Relaxed crystal structures

Zn2Fe7O12 (I41/amd), relaxed in r2SCAN+U:
{"group": "I4_1/amd", "origin": 2, "cell": {"a": 5.968, "c": 25.561}, "sites": [["Zn", "8e", 0, 0.25, 0.2082], ["Fe", "4a", 0, 0.75, 0.125], ["Fe", "8c", 0, 0, 0], ["Fe", "16h", 0, 0.0003, 0.333], ["O", "16h", 0, 0.0184, 0.4129], ["O", "16h", 0, 0.0183, 0.7467], ["O", "16h", 0, 0.0199, 0.079]]}

BiFe2O5 (Pbam), relaxed in r2SCAN+U:
{"group": "Pbam", "cell": {"a": 7.663, "b": 8.503, "c": 5.894}, "sites": [["Bi", "4g", 0.1684, 0.1728, 0], ["Fe", "4f", 0, 0.5, 0.2624], ["Fe", "4h", 0.3863, 0.3543, 0.5], ["O", "4e", 0, 0, 0.3011], ["O", "4g", 0.161, 0.444, 0], ["O", "4h", 0.1526, 0.4153, 0.5], ["O", "8i", 0.3781, 0.2102, 0.2569]]}

CaYFe2O6 (P21/m), relaxed in r2SCAN+U:
{"group": "P2_1/m", "cell": {"a": 5.312, "b": 7.505, "c": 5.539, "beta": 91.36}, "sites": [["Ca", "2e", 0.0178, 0.25, 0.5592], ["Y", "2e", 0.4875, 0.25, 0.0632], ["Fe", "2a", 0, 0, 0], ["Fe", "2d", 0.5, 0, 0.5], ["O", "2e", 0.5901, 0.25, 0.4711], ["O", "2e", 0.9035, 0.25, 0.9763], ["O", "4f", 0.2109, 0.0507, 0.2934], ["O", "4f", 0.303, 0.046, 0.806]]}

Zn2NiFe3O8 (C2/m), relaxed in r2SCAN+U:
{"group": "I2/m", "cell": {"a": 5.868, "b": 5.898, "c": 8.538, "beta": 90.37}, "sites": [["Zn", "4i", 0.7452, 0, 0.3759], ["Ni", "2a", 0, 0, 0], ["Fe", "2d", 0.5, 0, 0], ["Fe", "4e", 0.25, 0.25, 0.25], ["O", "4i", 0.4834, 0, 0.2352], ["O", "4i", 0.0202, 0, 0.2498], ["O", "8j", 0.2376, 0.2245, 0.0108]]}

Zn2NiFe3O8 (C2/m), relaxed in r2SCANh:
{"group": "I2/m", "cell": {"a": 5.841, "b": 5.867, "c": 8.51, "beta": 90.3}, "sites": [["Zn", "4i", 0.7443, 0, 0.3761], ["Ni", "2a", 0, 0, 0], ["Fe", "2d", 0.5, 0, 0], ["Fe", "4e", 0.25, 0.25, 0.25], ["O", "4i", 0.483, 0, 0.2347], ["O", "4i", 0.0205, 0, 0.2503], ["O", "8j", 0.236, 0.223, 0.0107]]}

Y4MnFe7O20 (P2), relaxed in r2SCAN+U:
{"group": "P2", "cell": {"a": 8.446, "b": 5.786, "c": 7.346, "beta": 89.34}, "sites": [["Y", "2e", 0.1669, 0.0002, 0.1343], ["Y", "2e", 0.6699, 0, 0.3607], ["Mn", "1c", 0.5, 0.2455, 0], ["Fe", "1c", 0.5, 0.745, 0], ["Fe", "1b", 0, 0.2488, 0.5], ["Fe", "1b", 0, 0.747, 0.5], ["Fe", "2e", 0.3551, 0.4966, 0.391], ["Fe", "2e", 0.8539, 0.4966, 0.1103], ["O", "1a", 0, 0.2684, 0], ["O", "1a", 0, 0.728, 0], ["O", "1d", 0.5, 0.2676, 0.5], ["O", "1d", 0.5, 0.729, 0.5], ["O", "2e", 0.441, 0.0085, 0.1641], ["O", "2e", 0.941, -0.002, 0.3304], ["O", "2e", 0.426, 0.4892, 0.152], ["O", "2e", 0.9213, 0.4981, 0.3469], ["O", "2e", 0.2026, 0.2397, 0.3945], ["O", "2e", 0.2032, 0.7552, 0.3923], ["O", "2e", 0.7039, 0.2377, 0.1059], ["O", "2e", 0.7033, 0.7544, 0.1039]]}

YCu3Fe4O12 (Im-3), relaxed in r2SCAN+U:
{"group": "Im-3", "cell": {"a": 7.366}, "sites": [["Y", "2a", 0, 0, 0], ["Cu", "6b", 0, 0.5, 0.5], ["Fe", "8c", 0.25, 0.25, 0.25], ["O", "24g", 0, 0.1648, 0.3085]]}

LaCu2NiFe4O12 (Immm), relaxed in r2SCAN+U:
{"group": "Immm", "cell": {"a": 7.486, "b": 7.356, "c": 7.443}, "sites": [["La", "2a", 0, 0, 0], ["Ni", "2b", 0, 0.5, 0.5], ["Cu", "2c", 0.5, 0.5, 0], ["Cu", "2d", 0.5, 0, 0.5], ["Fe", "8k", 0.25, 0.25, 0.25], ["O", "8l", 0, 0.1713, 0.3169], ["O", "8m", 0.3101, 0, 0.168], ["O", "8n", 0.1663, 0.3121, 0]]}
